Relaxed structures from a DFT study of Al in place of Hf at the 180° domain wall on (010) in polar orthorhombic (Pca21) HfO2

They can include metastable forms and reference structures, such as a clean host or a free molecule. Learned potentials proposed many of the starting structures, and made any amorphous part.

The defect with the wall at one place (AlHf55O112, charge -1), relaxed in r2SCAN+rVV10:
168
Lattice="5.1112 5.1266 0 -5.1112 5.1266 0 0.0002 0.0001 34.3494" pbc="T T T"
O -1.283 1.354 0.235
O -3.838 6.348 0.233
O 1.273 6.349 0.234
O -1.283 6.48 0.234
Hf 0.043 2.745 1.104
Hf -2.513 4.955 1.103
Hf 2.599 4.956 1.103
Hf 0.042 7.872 1.104
O -3.167 3.207 2.048
O 1.945 3.207 2.048
O -0.612 4.493 2.048
O -0.612 9.62 2.049
O -0.6 1.932 2.84
O -3.156 5.767 2.839
O 1.955 5.767 2.839
O -0.6 7.058 2.84
Hf 0.047 0.179 3.762
Hf 0.047 5.305 3.761
Hf -2.508 7.518 3.761
Hf 2.603 7.518 3.761
O -1.238 3.802 4.672
O -3.794 3.894 4.672
O 1.317 3.894 4.672
O -1.238 8.928 4.672
O 1.32 1.333 5.133
O -1.236 6.363 5.132
O 3.875 6.363 5.133
O 1.32 6.46 5.132
Hf 0.039 2.739 6.033
Hf -2.516 4.955 6.032
Hf 2.595 4.955 6.032
Hf 0.039 7.865 6.033
O -3.173 3.206 6.966
O 1.938 3.206 6.966
O -0.618 4.487 6.966
O -0.618 9.614 6.966
O -0.634 1.929 7.756
O -3.191 5.763 7.756
O 1.92 5.763 7.756
O -0.635 7.056 7.756
Hf 0.011 0.179 8.69
Hf 0.011 5.306 8.69
Hf -2.544 7.512 8.69
Hf 2.567 7.512 8.69
O 1.236 3.779 9.568
O -1.319 3.91 9.569
O 3.792 3.91 9.569
O 1.236 8.906 9.568
O -1.287 6.345 10.05
O 3.824 6.345 10.049
O 1.268 1.344 10.05
O 1.269 6.471 10.05
Hf -0.06 2.741 10.943
Hf -2.615 4.947 10.943
Hf 2.496 4.947 10.942
Hf -0.059 7.868 10.943
O -1.967 3.196 11.863
O 3.144 3.196 11.864
O 0.589 4.491 11.863
O 0.589 9.617 11.864
O 0.578 1.917 12.651
O -1.976 5.769 12.651
O 3.134 5.769 12.651
O 0.579 7.043 12.651
Hf -0.082 0.169 13.601
Hf -0.08 5.296 13.599
Hf -2.636 7.516 13.6
Hf 2.475 7.515 13.599
O 1.19 3.789 14.491
O -1.365 3.894 14.491
O 3.746 3.896 14.493
O 1.19 8.914 14.493
O 1.201 1.225 14.943
O 1.2 6.354 14.944
O -1.355 6.456 14.943
O 3.756 6.457 14.944
Hf -0.084 2.734 15.877
Hf -2.639 4.949 15.871
Hf 2.468 4.952 15.879
Hf -0.085 7.855 15.878
O -1.966 3.211 16.806
O 3.141 3.21 16.8
O 0.583 4.474 16.802
O 0.598 9.59 16.81
O 0.605 1.89 17.547
O -1.958 5.782 17.551
O 3.153 5.791 17.555
O 0.593 7.026 17.559
Hf -0.082 0.168 18.526
Hf -0.095 5.285 18.543
Hf -2.632 7.507 18.53
Hf 2.467 7.527 18.54
O 1.176 3.767 19.4
O -1.382 3.901 19.431
O 3.743 3.894 19.392
O 1.174 8.912 19.458
O 1.195 1.219 19.867
O 1.192 6.348 19.861
O -1.362 6.451 19.87
O 3.757 6.458 19.854
Hf -0.074 2.7 20.838
Hf 2.463 4.936 20.754
Hf -2.672 4.957 20.842
Hf -0.097 7.875 20.837
O -1.965 3.204 21.698
O 3.088 3.174 21.667
O 0.598 4.444 21.699
O 0.514 9.611 21.8
O 3.143 5.758 22.432
O 0.554 1.804 22.541
O -1.869 5.767 22.474
O 0.67 7.034 22.472
Al 4.785 5.349 23.187
Hf 0.051 5.315 23.429
Hf -2.563 7.47 23.443
Hf 2.585 7.536 23.443
O -1.171 9.054 24.191
O -3.734 3.787 24.341
O 1.344 3.835 24.27
O -1.203 3.883 24.29
O -1.155 1.272 24.659
O 1.355 6.367 24.776
O -1.192 6.46 24.751
O -3.7 6.468 24.892
Hf 0.065 2.719 25.619
Hf -2.534 4.962 25.607
Hf 2.658 4.954 25.598
Hf 0.069 7.92 25.595
O -1.834 3.204 26.584
O -4.391 4.488 26.624
O 0.746 4.465 26.588
O -1.824 8.357 26.564
O 3.262 5.785 27.34
O 0.691 7.053 27.343
O 0.662 1.945 27.404
O -1.873 5.779 27.36
Hf 0.018 5.307 28.244
Hf 0.019 0.188 28.29
Hf -2.54 7.527 28.256
Hf 2.57 7.525 28.26
O 1.302 3.806 29.209
O -1.255 3.903 29.202
O 3.85 3.901 29.199
O 1.301 8.927 29.213
O -1.278 1.338 29.667
O -3.819 6.371 29.676
O 1.28 6.361 29.653
O -1.273 6.469 29.657
Hf 0.007 2.748 30.536
Hf -2.542 4.96 30.538
Hf 2.557 4.96 30.539
Hf 0.005 7.866 30.537
O -1.899 3.215 31.501
O -4.459 4.491 31.498
O 0.653 4.491 31.501
O -1.901 8.341 31.499
O 0.639 1.939 32.291
O -1.911 5.768 32.289
O 3.195 5.766 32.292
O 0.645 7.062 32.287
Hf -0.013 0.183 33.193
Hf -0.012 5.31 33.198
Hf -2.569 7.52 33.194
Hf 2.544 7.52 33.195
O -1.249 3.792 34.104
O -3.805 3.91 34.103
O 1.306 3.911 34.105
O -1.249 8.918 34.104

The defect with the wall at one place (AlHf55O112, charge -1), relaxed in r2SCAN+rVV10:
168
Lattice="5.1112 5.1266 0 -5.1112 5.1266 0 0.0002 0.0001 34.3494" pbc="T T T"
O -1.209 1.343 0.246
O -3.764 6.344 0.246
O 1.347 6.344 0.246
O -1.209 6.47 0.246
Hf 0.119 2.74 1.139
Hf -2.436 4.946 1.138
Hf 2.675 4.946 1.138
Hf 0.119 7.867 1.139
O -3.084 3.195 2.06
O 2.028 3.195 2.06
O -0.529 4.49 2.059
O -0.529 9.616 2.06
O -0.518 1.916 2.847
O -3.074 5.768 2.847
O 2.036 5.768 2.847
O -0.518 7.042 2.847
Hf 0.142 0.168 3.796
Hf 0.141 5.295 3.795
Hf -2.415 7.514 3.795
Hf 2.696 7.515 3.796
O -1.13 3.788 4.688
O -3.686 3.895 4.69
O 1.425 3.893 4.687
O -1.13 8.913 4.689
O -1.141 1.224 5.139
O -1.14 6.353 5.14
O -3.695 6.456 5.141
O 1.415 6.455 5.139
Hf 0.144 2.732 6.073
Hf 2.699 4.947 6.067
Hf -2.407 4.951 6.075
Hf 0.145 7.854 6.074
O -3.081 3.209 6.996
O 2.026 3.21 7.003
O -0.523 4.473 6.998
O -0.537 9.589 7.006
O -0.545 1.888 7.743
O 2.018 5.78 7.747
O -3.092 5.79 7.751
O -0.533 7.025 7.755
Hf 0.142 0.167 8.723
Hf 0.156 5.284 8.739
Hf -2.407 7.526 8.736
Hf 2.693 7.506 8.726
O -1.116 3.766 9.596
O -3.683 3.893 9.588
O 1.442 3.899 9.627
O -1.113 8.91 9.654
O -3.697 6.457 10.05
O -1.135 1.218 10.064
O -1.132 6.347 10.057
O 1.422 6.45 10.066
Hf 0.134 2.699 11.035
Hf -2.402 4.935 10.95
Hf 2.732 4.956 11.039
Hf 0.158 7.875 11.034
O -3.027 3.173 11.863
O 2.026 3.203 11.894
O -0.538 4.442 11.896
O -0.453 9.61 11.996
O -3.082 5.757 12.628
O -0.494 1.803 12.737
O 1.929 5.766 12.67
O -0.611 7.032 12.668
Al -4.725 5.349 13.383
Hf 0.009 5.314 13.626
Hf -2.525 7.535 13.64
Hf 2.623 7.469 13.639
O -3.88 3.926 14.387
O -1.283 3.834 14.466
O 1.263 3.882 14.486
O -1.317 8.912 14.537
O 1.216 1.271 14.854
O 1.253 6.459 14.947
O -1.295 6.366 14.972
O 3.76 6.467 15.088
Hf -0.005 2.718 15.816
Hf -2.598 4.952 15.794
Hf 2.595 4.961 15.804
Hf -0.009 7.919 15.791
O 1.895 3.203 16.78
O -0.686 4.464 16.784
O 4.451 4.487 16.82
O 1.884 8.356 16.76
O -3.202 5.784 17.536
O -0.631 7.052 17.539
O -0.602 1.944 17.601
O 1.933 5.778 17.556
Hf 0.042 5.306 18.44
Hf 0.041 0.186 18.486
Hf -2.51 7.524 18.456
Hf 2.6 7.526 18.452
O -1.242 3.805 19.405
O -3.789 3.9 19.396
O 1.315 3.902 19.398
O -1.241 8.926 19.409
O -1.22 6.36 19.849
O -1.232 1.243 19.872
O -3.773 6.463 19.863
O 1.333 6.468 19.853
Hf 0.053 2.747 20.732
Hf -2.497 4.959 20.735
Hf 2.602 4.959 20.734
Hf 0.055 7.865 20.733
O -3.15 3.213 21.695
O 1.959 3.213 21.697
O -0.593 4.489 21.697
O -0.592 9.616 21.694
O -0.579 1.938 22.487
O -3.135 5.765 22.488
O 1.971 5.767 22.486
O -0.585 7.061 22.483
Hf 0.073 0.182 23.389
Hf 0.072 5.309 23.394
Hf -2.484 7.519 23.391
Hf 2.629 7.519 23.39
O 1.309 3.791 24.3
O -1.246 3.91 24.301
O 3.865 3.909 24.299
O 1.31 8.917 24.3
O -1.213 1.221 24.779
O 1.343 1.353 24.781
O -1.212 6.348 24.78
O 1.343 6.479 24.78
Hf 0.017 2.744 25.65
Hf -2.539 4.955 25.649
Hf 2.573 4.954 25.649
Hf 0.018 7.871 25.649
O -1.885 3.206 26.594
O -4.439 4.492 26.594
O 0.672 4.492 26.594
O -1.884 8.332 26.594
O 0.66 1.931 27.386
O -1.895 5.766 27.385
O 3.216 5.766 27.385
O 0.66 7.057 27.385
Hf 0.013 0.178 28.307
Hf 0.013 5.304 28.306
Hf -2.543 7.518 28.306
Hf 2.568 7.517 28.306
O 1.298 3.801 29.218
O -1.257 3.893 29.218
O 3.854 3.893 29.218
O 1.298 8.928 29.218
O -1.26 1.332 29.678
O -3.815 6.362 29.678
O 1.296 6.362 29.678
O -1.26 6.459 29.678
Hf 0.021 2.738 30.578
Hf -2.534 4.955 30.578
Hf 2.577 4.955 30.578
Hf 0.021 7.864 30.578
O -1.878 3.205 31.511
O -4.433 4.486 31.511
O 0.678 4.486 31.512
O -1.878 8.332 31.511
O 0.694 1.929 32.301
O -1.861 5.762 32.301
O 3.251 5.762 32.301
O 0.694 7.055 32.301
Hf 0.049 0.178 33.235
Hf 0.049 5.305 33.236
Hf -2.507 7.511 33.235
Hf 2.604 7.511 33.235
O -1.177 3.779 34.113
O -3.732 3.909 34.114
O 1.379 3.909 34.114
O -1.176 8.905 34.114

The defect with the wall at one place (AlHf55O112, charge -1), relaxed in r2SCAN+rVV10:
168
Lattice="5.1112 5.1266 0 -5.1112 5.1266 0 0.0002 0.0001 34.3494" pbc="T T T"
O -1.299 1.347 0.242
O -3.854 6.346 0.241
O 1.257 6.346 0.241
O -1.299 6.473 0.242
Hf 0.025 2.741 1.124
Hf -2.53 4.95 1.124
Hf 2.581 4.95 1.124
Hf 0.025 7.867 1.124
O -3.183 3.199 2.055
O 1.928 3.199 2.055
O -0.628 4.49 2.055
O -0.628 9.617 2.055
O -0.622 1.924 2.847
O -3.179 5.764 2.846
O 1.932 5.764 2.847
O -0.623 7.051 2.847
Hf 0.025 0.173 3.781
Hf 0.025 5.3 3.782
Hf -2.531 7.514 3.781
Hf 2.58 7.514 3.781
O -1.257 3.796 4.679
O -3.813 3.89 4.679
O 1.298 3.89 4.679
O -1.257 8.923 4.679
O 1.295 1.327 5.14
O -1.261 6.359 5.14
O 3.85 6.359 5.14
O 1.295 6.454 5.14
Hf 0.018 2.734 6.053
Hf -2.538 4.95 6.053
Hf 2.574 4.95 6.053
Hf 0.018 7.861 6.053
O 1.917 3.199 6.973
O -0.638 4.485 6.973
O 4.472 4.485 6.973
O 1.918 8.325 6.973
O -0.662 1.922 7.762
O -3.217 5.761 7.763
O 1.893 5.76 7.762
O -0.661 7.049 7.763
Hf -0.015 0.174 8.711
Hf -0.014 5.3 8.709
Hf -2.57 7.509 8.71
Hf 2.541 7.507 8.71
O 1.209 3.773 9.575
O -1.346 3.906 9.574
O 3.765 3.908 9.577
O 1.209 8.899 9.576
O 1.242 1.337 10.057
O -1.314 6.342 10.056
O 3.797 6.343 10.058
O 1.241 6.464 10.058
Hf -0.083 2.738 10.964
Hf -2.638 4.941 10.959
Hf 2.469 4.944 10.967
Hf -0.084 7.86 10.965
O -1.99 3.19 11.873
O 3.117 3.188 11.866
O 0.56 4.493 11.869
O 0.573 9.609 11.875
O 0.572 1.905 12.653
O -1.992 5.762 12.657
O 3.119 5.772 12.661
O 0.56 7.043 12.665
Hf -0.089 0.169 13.613
Hf -0.103 5.287 13.629
Hf -2.64 7.502 13.617
Hf 2.46 7.522 13.627
O 1.173 3.772 14.48
O -1.385 3.893 14.511
O 3.74 3.886 14.471
O 1.17 8.916 14.538
O 1.189 6.35 14.95
O 3.754 6.453 14.942
O 1.192 1.221 14.956
O -1.365 6.447 14.959
Hf 2.46 4.933 15.835
Hf -0.077 2.7 15.921
Hf -2.674 4.955 15.926
Hf -0.1 7.875 15.92
O 3.084 3.172 16.748
O -1.97 3.202 16.779
O 0.594 4.443 16.781
O 0.508 9.611 16.882
O 3.137 5.755 17.517
O 0.549 1.804 17.625
O -1.873 5.764 17.558
O 0.666 7.035 17.557
Al 4.781 5.349 18.269
Hf 0.051 5.313 18.513
Hf -2.563 7.469 18.526
Hf 2.584 7.535 18.526
O -1.171 9.053 19.273
O -3.733 3.785 19.425
O 1.343 3.834 19.353
O -1.203 3.882 19.373
O -1.155 1.271 19.741
O -1.192 6.459 19.834
O 1.355 6.365 19.859
O -3.7 6.465 19.974
Hf 0.066 2.717 20.703
Hf -2.533 4.96 20.691
Hf 2.659 4.952 20.681
Hf 0.071 7.918 20.678
O -1.819 8.357 21.648
O -1.829 3.205 21.669
O -4.386 4.485 21.709
O 0.751 4.462 21.673
O -1.868 5.779 22.441
O 3.267 5.785 22.421
O 0.695 7.05 22.425
O 0.666 1.943 22.486
Hf 0.02 5.305 23.326
Hf -2.538 7.526 23.339
Hf 2.572 7.524 23.344
Hf 0.021 0.185 23.373
O 1.305 3.801 24.298
O -1.252 3.904 24.291
O 3.853 3.903 24.288
O 1.304 8.922 24.302
O -1.275 1.343 24.747
O 1.283 6.354 24.733
O -1.27 6.473 24.738
O -3.816 6.363 24.756
Hf 0.015 2.744 25.623
Hf -2.535 4.961 25.625
Hf 2.564 4.961 25.626
Hf 0.013 7.862 25.624
O -1.865 3.231 26.608
O -4.425 4.472 26.605
O 0.687 4.471 26.608
O -1.867 8.357 26.606
O 0.663 1.917 27.358
O -1.887 5.787 27.356
O 3.219 5.785 27.358
O 0.669 7.039 27.353
Hf -0.016 0.176 28.281
Hf -0.015 5.303 28.285
Hf -2.571 7.525 28.282
Hf 2.542 7.524 28.283
O 1.263 3.797 29.216
O -1.292 3.903 29.217
O 3.819 3.903 29.216
O 1.263 8.922 29.215
O -1.303 1.338 29.669
O -3.858 6.361 29.667
O 1.252 6.362 29.668
O -1.303 6.465 29.667
Hf -0.025 2.74 30.56
Hf -2.582 4.957 30.559
Hf 2.53 4.957 30.559
Hf -0.026 7.867 30.56
O -1.932 3.208 31.508
O 3.179 3.209 31.508
O 0.624 4.488 31.508
O 0.625 9.615 31.508
O 0.623 1.93 32.297
O -1.932 5.765 32.296
O 3.179 5.765 32.297
O 0.622 7.057 32.297
Hf -0.032 0.179 33.217
Hf -0.032 5.306 33.216
Hf -2.587 7.515 33.216
Hf 2.524 7.515 33.216
O -1.265 3.785 34.111
O -3.821 3.908 34.112
O 1.29 3.908 34.112
O -1.265 8.911 34.111

The defect with the wall at one place (AlHf55O112, charge -1), relaxed in r2SCAN+rVV10:
168
Lattice="5.1112 5.1266 0 -5.1112 5.1266 0 0.0002 0.0001 34.3494" pbc="T T T"
O -1.294 1.347 0.242
O -3.849 6.346 0.241
O 1.262 6.346 0.241
O -1.294 6.473 0.242
Hf 0.031 2.741 1.125
Hf -2.524 4.95 1.124
Hf 2.587 4.95 1.124
Hf 0.031 7.867 1.125
O -3.178 3.2 2.057
O 1.933 3.2 2.057
O -0.623 4.489 2.057
O -0.623 9.616 2.057
O -0.615 1.923 2.846
O -3.171 5.766 2.845
O 1.94 5.766 2.845
O -0.615 7.049 2.846
Hf 0.037 0.172 3.781
Hf 0.037 5.298 3.782
Hf -2.519 7.515 3.781
Hf 2.592 7.515 3.781
O -1.243 3.792 4.686
O -3.799 3.893 4.685
O 1.312 3.893 4.685
O -1.244 8.919 4.685
O 1.308 1.333 5.137
O -1.248 6.353 5.137
O 3.863 6.353 5.137
O 1.308 6.459 5.137
Hf 0.028 2.731 6.057
Hf -2.527 4.953 6.057
Hf 2.584 4.952 6.057
Hf 0.028 7.858 6.057
O -3.205 3.214 6.996
O 1.906 3.215 6.996
O -0.65 4.468 6.997
O -0.65 9.595 6.995
O -0.662 1.9 7.748
O -3.218 5.78 7.748
O 1.892 5.781 7.747
O -0.662 7.028 7.748
Hf 0.01 0.166 8.717
Hf 0.011 5.293 8.716
Hf -2.546 7.514 8.716
Hf 2.567 7.512 8.715
O -1.264 3.785 9.608
O -3.818 3.891 9.608
O 1.291 3.895 9.607
O -1.264 8.912 9.605
O 1.283 1.325 10.059
O -1.274 6.351 10.057
O 3.838 6.353 10.059
O 1.283 6.454 10.062
Hf 0.012 2.732 10.991
Hf -2.546 4.945 10.989
Hf 2.564 4.949 10.997
Hf 0.007 7.856 10.991
O 1.914 3.19 11.894
O -0.652 4.481 11.901
O 4.467 4.486 11.89
O 1.895 8.326 11.913
O -0.684 1.917 12.682
O -3.238 5.758 12.686
O 1.881 5.76 12.695
O -0.683 7.037 12.682
Hf -0.027 0.174 13.635
Hf -2.58 7.496 13.646
Hf -0.04 5.294 13.656
Hf 2.525 7.518 13.658
O 1.186 3.754 14.481
O -1.366 3.906 14.512
O 3.755 3.905 14.472
O 1.188 8.908 14.54
O 1.226 1.325 14.988
O -1.335 6.338 14.988
O 3.787 6.34 14.973
O 1.218 6.465 14.982
Hf 2.455 4.928 15.839
Hf -0.08 2.705 15.929
Hf -2.672 4.953 15.928
Hf -0.098 7.886 15.927
O 3.064 3.155 16.732
O -1.997 3.181 16.762
O 0.568 4.463 16.765
O 0.49 9.627 16.873
O 3.095 5.738 17.539
O 0.513 1.816 17.644
O -1.908 5.747 17.584
O 0.627 7.052 17.583
Al 4.759 5.353 18.269
Hf 0.04 5.315 18.517
Hf -2.571 7.467 18.53
Hf 2.571 7.535 18.529
O 1.334 3.837 19.349
O -1.181 9.047 19.271
O -3.742 3.79 19.424
O -1.212 3.877 19.37
O -1.165 1.268 19.746
O -1.198 6.457 19.84
O 1.348 6.368 19.865
O -3.702 6.474 19.982
Hf 0.057 2.717 20.702
Hf -2.541 4.961 20.691
Hf 2.65 4.952 20.682
Hf 0.063 7.919 20.678
O -1.828 8.357 21.648
O -1.84 3.204 21.668
O -4.397 4.488 21.707
O 0.74 4.463 21.67
O -1.878 5.777 22.443
O 3.256 5.784 22.422
O 0.686 7.053 22.426
O 0.656 1.946 22.488
Hf 0.014 5.306 23.327
Hf -2.545 7.526 23.339
Hf 2.566 7.524 23.344
Hf 0.015 0.187 23.373
O 1.299 3.802 24.297
O -1.258 3.904 24.29
O 3.847 3.903 24.288
O 1.298 8.923 24.301
O -1.281 1.343 24.747
O 1.277 6.354 24.733
O -1.276 6.474 24.737
O -3.821 6.363 24.756
Hf 0.01 2.744 25.622
Hf -2.54 4.962 25.624
Hf 2.56 4.962 25.626
Hf 0.008 7.863 25.624
O -1.869 3.231 26.607
O -4.429 4.472 26.604
O 0.683 4.471 26.607
O -1.871 8.358 26.605
O 0.66 1.917 27.357
O -1.89 5.787 27.355
O 3.216 5.785 27.358
O 0.667 7.04 27.353
Hf -0.017 0.176 28.281
Hf -0.016 5.303 28.285
Hf -2.573 7.525 28.282
Hf 2.541 7.524 28.283
O 1.263 3.797 29.216
O -1.292 3.903 29.216
O 3.818 3.902 29.216
O 1.263 8.923 29.215
O -1.303 1.338 29.668
O -3.858 6.361 29.666
O 1.252 6.362 29.667
O -1.303 6.465 29.667
Hf -0.025 2.74 30.56
Hf -2.581 4.958 30.559
Hf 2.531 4.958 30.559
Hf -0.025 7.867 30.56
O -1.93 3.209 31.508
O 3.182 3.209 31.508
O 0.627 4.488 31.508
O 0.627 9.615 31.508
O 0.626 1.93 32.296
O -1.929 5.765 32.296
O 3.183 5.765 32.296
O 0.626 7.057 32.296
Hf -0.027 0.179 33.217
Hf -0.027 5.306 33.217
Hf -2.583 7.515 33.216
Hf 2.528 7.515 33.216
O -1.26 3.785 34.111
O -3.816 3.908 34.112
O 1.295 3.908 34.112
O -1.26 8.911 34.111

The defect with the wall at one place (AlHf55O112, charge -1), relaxed in r2SCAN+rVV10:
168
Lattice="5.1112 5.1266 0 -5.1112 5.1266 0 0.0002 0.0001 34.3494" pbc="T T T"
O -1.248 1.349 0.238
O -3.803 6.345 0.238
O 1.308 6.345 0.238
O -1.248 6.475 0.238
Hf 0.083 2.744 1.118
Hf -2.472 4.949 1.118
Hf 2.639 4.949 1.118
Hf 0.083 7.87 1.118
O -3.119 3.2 2.052
O 1.992 3.2 2.052
O -0.565 4.491 2.052
O -0.565 9.618 2.052
O -0.545 1.92 2.839
O -3.101 5.769 2.839
O 2.01 5.769 2.839
O -0.545 7.047 2.839
Hf 0.116 0.171 3.775
Hf 0.116 5.298 3.775
Hf -2.44 7.517 3.774
Hf 2.671 7.517 3.774
O -1.157 3.791 4.679
O -3.713 3.896 4.679
O 1.398 3.896 4.679
O -1.157 8.917 4.679
O -1.162 1.228 5.131
O -1.162 6.354 5.131
O -3.717 6.458 5.131
O 1.394 6.459 5.131
Hf -2.433 4.952 6.05
Hf 0.122 2.733 6.051
Hf 2.678 4.952 6.05
Hf 0.122 7.86 6.051
O -3.106 3.214 6.991
O 2.006 3.214 6.991
O -0.55 4.47 6.991
O -0.551 9.596 6.992
O -0.549 1.898 7.74
O -3.105 5.784 7.74
O 2.005 5.785 7.74
O -0.55 7.024 7.74
Hf 0.135 0.164 8.71
Hf 0.134 5.291 8.708
Hf -2.421 7.516 8.708
Hf 2.69 7.517 8.708
O -1.131 3.781 9.605
O -3.688 3.899 9.607
O 1.424 3.899 9.605
O -1.131 8.906 9.607
O -1.143 1.221 10.049
O -1.142 6.348 10.05
O 1.413 6.457 10.049
O -3.697 6.458 10.05
Hf 0.144 2.731 10.988
Hf -2.409 4.949 10.99
Hf 2.698 4.948 10.985
Hf 0.144 7.852 10.991
O -3.084 3.208 11.913
O 2.025 3.209 11.917
O -0.526 4.471 11.915
O -0.536 9.59 11.918
O -0.547 1.888 12.657
O -3.097 5.79 12.662
O 2.015 5.782 12.662
O -0.537 7.021 12.67
Hf 0.143 0.166 13.635
Hf -2.41 7.521 13.65
Hf 2.694 7.508 13.645
Hf 0.151 5.281 13.657
O -1.116 3.767 14.518
O -3.681 3.894 14.504
O 1.442 3.897 14.539
O -1.114 8.909 14.552
O -1.134 1.218 14.974
O -1.135 6.348 14.979
O 1.423 6.444 14.98
O -3.697 6.453 14.965
Hf 0.139 2.696 15.947
Hf -2.41 4.94 15.889
Hf 2.74 4.949 15.942
Hf 0.162 7.876 15.933
O -3.007 3.154 16.759
O 2.051 3.186 16.794
O -0.521 4.449 16.814
O -0.435 9.612 16.872
O -0.496 1.81 17.644
O -3.118 5.743 17.567
O 1.955 5.75 17.595
O -0.585 7.026 17.587
Al -4.818 5.308 18.357
Hf 0.058 5.314 18.538
Hf -2.489 7.517 18.536
Hf 2.66 7.473 18.534
O 1.264 8.951 19.286
O 1.288 3.77 19.382
O -1.27 3.919 19.377
O 3.852 3.952 19.359
O 1.242 1.278 19.778
O -1.262 6.36 19.887
O 3.809 6.4 19.943
O 1.291 6.492 19.862
Hf -0.024 2.703 20.697
Hf -2.602 4.954 20.701
Hf 2.568 4.963 20.703
Hf -0.016 7.941 20.667
O 0.626 4.486 21.649
O -1.94 3.224 21.665
O 3.203 3.217 21.662
O -4.462 4.494 21.674
O 0.627 1.928 22.445
O 0.602 7.073 22.441
O -1.959 5.769 22.453
O 3.164 5.757 22.483
Hf -0.039 5.315 23.326
Hf 2.505 7.521 23.349
Hf -0.038 0.186 23.37
Hf -2.586 7.525 23.354
O 1.254 3.807 24.285
O -1.303 3.901 24.285
O 3.812 3.899 24.295
O 1.251 8.935 24.295
O -3.869 6.366 24.746
O 1.237 6.362 24.741
O -1.316 6.473 24.743
O -1.311 1.347 24.752
Hf -0.025 2.749 25.624
Hf -2.576 4.965 25.623
Hf 2.527 4.967 25.623
Hf -0.026 7.865 25.628
O -1.898 3.236 26.603
O 3.209 3.234 26.602
O -4.454 4.472 26.602
O 0.657 4.475 26.602
O 0.646 1.922 27.355
O -1.905 5.786 27.354
O 3.201 5.784 27.355
O 0.649 7.047 27.357
Hf -0.022 0.18 28.282
Hf -0.022 5.307 28.286
Hf -2.578 7.524 28.283
Hf 2.534 7.524 28.284
O 1.264 3.801 29.213
O -1.291 3.902 29.213
O 3.82 3.902 29.212
O 1.264 8.927 29.212
O -1.3 1.341 29.665
O -3.856 6.361 29.664
O 1.256 6.362 29.666
O -1.3 6.467 29.665
Hf -0.015 2.74 30.559
Hf -2.571 4.96 30.559
Hf 2.541 4.96 30.558
Hf -0.015 7.868 30.559
O -1.911 3.212 31.505
O 3.2 3.212 31.505
O -4.466 4.487 31.505
O 0.646 4.487 31.505
O 0.658 1.933 32.292
O -1.898 5.765 32.292
O 3.214 5.765 32.292
O 0.657 7.06 32.292
Hf 0.011 0.182 33.216
Hf 0.011 5.309 33.216
Hf -2.545 7.514 33.215
Hf 2.566 7.514 33.215
O -1.216 3.784 34.106
O -3.772 3.911 34.106
O 1.339 3.911 34.106
O -1.216 8.91 34.106
